Relaxed structures: F-43m AlP(110) on Fm-3m PbTe(100)

6 cells of AlP(110) on 6 of PbTe(100), with [1-1-1] along [011]; the film is strained by +3.1% and −2.8% in the plane and −0.2% along its normal. The learned potential PET-MAD placed the film on the substrate, for up to three pairs of terminations. DFT then relaxed up to 6 Å on each side of the interface, with the rest of the substrate held and the rest of the film rigid, and the same atoms of each slab alone.

The interface (60 Al, 60 P, 42 Pb and 42 Te atoms), relaxed in r2SCAN+rVV10:
204
Lattice="9.2034 0 0 0 13.8051 0 0 0 53.76" pbc="T T F"
Te 2.296 2.303 7.013
Te 6.898 2.303 7.013
Te 2.296 6.905 7.013
Te 6.898 6.905 7.013
Te 2.296 11.506 7.013
Te 6.898 11.506 7.013
Pb 4.596 0.011 7.162
Pb 9.198 0.011 7.162
Pb 4.596 4.613 7.162
Pb 9.198 4.613 7.162
Pb 4.596 9.214 7.162
Pb 9.198 9.214 7.162
Pb 2.304 2.302 10.134
Pb 6.905 2.302 10.134
Pb 2.304 6.903 10.134
Pb 6.905 6.903 10.134
Pb 2.304 11.505 10.134
Pb 6.905 11.505 10.134
Te 0 4.597 10.234
Te 4.601 4.597 10.234
Te 0 9.199 10.234
Te 4.601 9.199 10.234
Te 0 13.801 10.234
Te 4.601 13.801 10.234
Pb 0 0 13.527
Pb 4.602 0 13.527
Te 2.301 2.301 13.527
Te 6.902 2.301 13.527
Pb 0 4.602 13.527
Pb 4.602 4.602 13.527
Te 2.301 6.902 13.527
Te 6.902 6.902 13.527
Pb 0 9.203 13.527
Pb 4.602 9.203 13.527
Te 2.301 11.504 13.527
Te 6.902 11.504 13.527
Te 0 0 16.781
Te 4.602 0 16.781
Pb 2.301 2.301 16.781
Pb 6.902 2.301 16.781
Te 0 4.602 16.781
Te 4.602 4.602 16.781
Pb 2.301 6.902 16.781
Pb 6.902 6.902 16.781
Te 0 9.203 16.781
Te 4.602 9.203 16.781
Pb 2.301 11.504 16.781
Pb 6.902 11.504 16.781
Pb 0 0 20.035
Pb 4.602 0 20.035
Te 2.301 2.301 20.035
Te 6.902 2.301 20.035
Pb 0 4.602 20.035
Pb 4.602 4.602 20.035
Te 2.301 6.902 20.035
Te 6.902 6.902 20.035
Pb 0 9.203 20.035
Pb 4.602 9.203 20.035
Te 2.301 11.504 20.035
Te 6.902 11.504 20.035
Pb 6.812 6.879 23.116
Pb 2.266 2.286 23.17
Pb 6.864 2.291 23.196
Te 4.626 4.599 23.194
Te 9.138 4.563 23.152
Te 0.026 9.177 23.23
Te 4.577 9.19 23.183
Pb 6.939 11.364 23.166
Pb 2.206 11.468 23.186
Te 9.184 13.792 23.237
Pb 2.244 6.698 23.345
Te 4.622 13.778 23.674
Te 2.458 2.77 26.098
Pb 0.328 0.698 26.501
Pb 1.425 5.404 26.515
Pb 7.023 5.72 26.639
Pb 1.235 8.735 26.61
Pb 4.704 10.159 26.562
Pb 4.634 0.674 26.722
Te 7.039 2.522 26.659
Te 4.183 6.616 26.931
Te 1.931 11.702 26.912
Te 7.516 8.741 27.021
Te 6.891 12.386 26.964
P 1.336 0.701 29.239
P 4.373 3.082 29.161
P 1.431 7.659 29.242
Al 6.687 3.055 29.315
P 7.577 5.233 29.26
Al 0.73 5.363 29.252
P 4.59 9.783 29.296
P 7.699 11.948 29.292
Al 0.871 12.217 29.309
Al 3.759 7.575 29.357
Al 6.906 9.691 29.401
Al 3.572 1.002 29.673
P 7.539 1.77 31.122
P 4.518 13.261 31.15
Al 6.859 13.305 31.125
Al 0.669 1.847 31.174
P 1.419 4.109 31.163
Al 3.763 4.073 31.184
P 4.513 6.34 31.212
Al 6.848 6.361 31.193
Al 0.759 8.696 31.213
P 1.464 10.972 31.207
Al 3.801 10.978 31.154
P 7.637 8.598 31.3
P 1.436 0.646 33.094
Al 3.785 0.639 33.122
P 4.497 2.913 33.123
Al 6.836 2.92 33.101
Al 0.712 5.243 33.112
P 7.574 5.193 33.122
P 1.463 7.515 33.135
Al 3.799 7.539 33.118
P 4.511 9.831 33.11
Al 6.849 9.851 33.132
P 7.578 12.134 33.077
Al 0.724 12.169 33.117
Al 0.716 1.788 35.042
P 7.58 1.768 35.043
P 1.445 4.069 35.043
Al 3.784 4.089 35.042
P 4.512 6.37 35.043
Al 6.851 6.39 35.042
Al 0.716 8.691 35.042
P 7.58 8.671 35.043
P 1.445 10.972 35.043
Al 3.784 10.992 35.042
P 4.512 13.273 35.043
Al 6.851 13.293 35.042
P 1.445 0.618 36.972
Al 3.784 0.638 36.971
P 4.512 2.919 36.972
Al 6.851 2.939 36.971
Al 0.716 5.24 36.971
P 7.58 5.22 36.972
P 1.445 7.521 36.972
Al 3.784 7.541 36.971
P 4.512 9.821 36.972
Al 6.851 9.841 36.971
Al 0.716 12.142 36.971
P 7.58 12.122 36.972
Al 0.716 1.788 38.899
P 7.58 1.768 38.9
P 1.445 4.069 38.9
Al 3.784 4.089 38.899
P 4.512 6.37 38.9
Al 6.851 6.39 38.899
Al 0.716 8.691 38.899
P 7.58 8.671 38.9
P 1.445 10.972 38.9
Al 3.784 10.992 38.899
P 4.512 13.273 38.9
Al 6.851 13.293 38.899
P 1.445 0.618 40.829
Al 3.784 0.638 40.828
P 4.512 2.919 40.829
Al 6.851 2.939 40.828
Al 0.716 5.24 40.828
P 7.58 5.22 40.829
P 1.445 7.521 40.829
Al 3.784 7.541 40.828
P 4.512 9.821 40.829
Al 6.851 9.841 40.828
Al 0.716 12.142 40.828
P 7.58 12.122 40.829
Al 0.71 1.803 42.73
Al 3.777 4.104 42.73
Al 6.845 6.405 42.73
Al 0.71 8.706 42.73
Al 3.777 11.007 42.73
Al 6.845 13.307 42.73
P 7.568 1.788 42.77
P 1.432 4.089 42.77
P 4.5 6.39 42.77
P 7.568 8.691 42.77
P 1.432 10.991 42.77
P 4.5 13.292 42.77
P 1.438 0.613 44.664
P 4.505 2.914 44.664
P 7.573 5.215 44.664
P 1.438 7.516 44.664
P 4.505 9.817 44.664
P 7.573 12.118 44.664
Al 3.774 0.633 44.756
Al 6.842 2.933 44.756
Al 0.706 5.234 44.756
Al 3.774 7.535 44.756
Al 6.842 9.836 44.756
Al 0.706 12.137 44.756
Al 0.48 2.124 46.158
Al 3.548 4.425 46.158
Al 6.615 6.726 46.158
Al 0.48 9.027 46.158
Al 3.548 11.328 46.158
Al 6.615 13.629 46.158
P 7.49 1.876 46.772
P 1.355 4.177 46.772
P 4.422 6.477 46.772
P 7.49 8.778 46.772
P 1.355 11.079 46.772
P 4.422 13.38 46.772

The strained slab of F-43m AlP(110) alone (60 Al and 60 P atoms), relaxed in r2SCAN+rVV10:
120
Lattice="9.2034 0 0 0 13.8051 0 0 0 30.72" pbc="T T F"
P 1.351 0.709 6.524
P 4.419 3.011 6.525
P 7.486 5.314 6.523
P 1.351 7.613 6.521
P 4.42 9.913 6.526
P 7.486 12.215 6.523
Al 3.545 0.96 7.137
Al 6.614 3.261 7.139
Al 0.476 5.561 7.136
Al 3.546 7.862 7.137
Al 6.614 10.163 7.137
Al 0.476 12.462 7.136
Al 0.703 1.767 8.539
Al 3.771 4.068 8.54
Al 6.84 6.369 8.54
Al 0.703 8.669 8.539
Al 3.77 10.971 8.54
Al 6.84 13.271 8.54
P 7.569 1.748 8.633
P 1.433 4.05 8.631
P 4.503 6.351 8.631
P 7.569 8.652 8.631
P 1.433 10.952 8.631
P 4.502 13.253 8.631
P 1.431 0.624 10.527
P 4.498 2.924 10.527
P 7.566 5.226 10.527
P 1.431 7.527 10.526
P 4.498 9.827 10.527
P 7.566 12.128 10.527
Al 3.776 0.637 10.567
Al 6.844 2.939 10.567
Al 0.708 5.24 10.567
Al 3.776 7.54 10.567
Al 6.844 9.841 10.567
Al 0.708 12.142 10.567
Al 0.713 1.774 12.469
P 7.578 1.754 12.47
P 1.442 4.055 12.47
Al 3.781 4.075 12.469
P 4.51 6.356 12.47
Al 6.849 6.375 12.469
Al 0.713 8.676 12.469
P 7.578 8.656 12.47
P 1.442 10.957 12.47
Al 3.781 10.977 12.469
P 4.51 13.258 12.47
Al 6.849 13.278 12.469
P 1.442 0.603 14.398
Al 3.781 0.623 14.398
P 4.51 2.904 14.398
Al 6.849 2.924 14.398
Al 0.713 5.225 14.398
P 7.578 5.205 14.398
P 1.442 7.506 14.398
Al 3.781 7.526 14.398
P 4.51 9.807 14.398
Al 6.849 9.827 14.398
Al 0.713 12.128 14.398
P 7.578 12.108 14.398
Al 0.713 1.774 16.326
P 7.578 1.754 16.327
P 1.442 4.055 16.327
Al 3.781 4.075 16.326
P 4.51 6.356 16.327
Al 6.849 6.375 16.326
Al 0.713 8.676 16.326
P 7.578 8.656 16.327
P 1.442 10.957 16.327
Al 3.781 10.977 16.326
P 4.51 13.258 16.327
Al 6.849 13.278 16.326
P 1.442 0.603 18.256
Al 3.781 0.623 18.255
P 4.51 2.904 18.256
Al 6.849 2.924 18.255
Al 0.713 5.225 18.255
P 7.578 5.205 18.256
P 1.442 7.506 18.256
Al 3.781 7.526 18.255
P 4.51 9.807 18.256
Al 6.849 9.827 18.255
Al 0.713 12.128 18.255
P 7.578 12.108 18.256
Al 0.707 1.788 20.157
P 7.566 1.773 20.197
P 1.43 4.074 20.197
Al 3.775 4.089 20.157
P 4.498 6.375 20.197
Al 6.843 6.39 20.157
Al 0.707 8.691 20.157
P 7.566 8.676 20.197
P 1.43 10.977 20.197
Al 3.775 10.992 20.157
P 4.498 13.277 20.197
Al 6.843 13.293 20.157
P 1.435 0.599 22.09
P 4.503 2.9 22.09
P 7.571 5.2 22.09
P 1.435 7.501 22.09
P 4.503 9.802 22.09
P 7.571 12.103 22.09
Al 3.772 0.618 22.182
Al 6.84 2.919 22.182
Al 0.704 5.22 22.182
Al 3.772 7.52 22.182
Al 6.84 9.821 22.182
Al 0.704 12.122 22.182
Al 0.478 2.11 23.585
Al 3.545 4.41 23.585
Al 6.613 6.711 23.585
Al 0.478 9.012 23.585
Al 3.545 11.313 23.585
Al 6.613 13.614 23.585
P 7.488 1.861 24.198
P 1.352 4.162 24.198
P 4.42 6.463 24.198
P 7.488 8.764 24.198
P 1.352 11.064 24.198
P 4.42 13.365 24.198
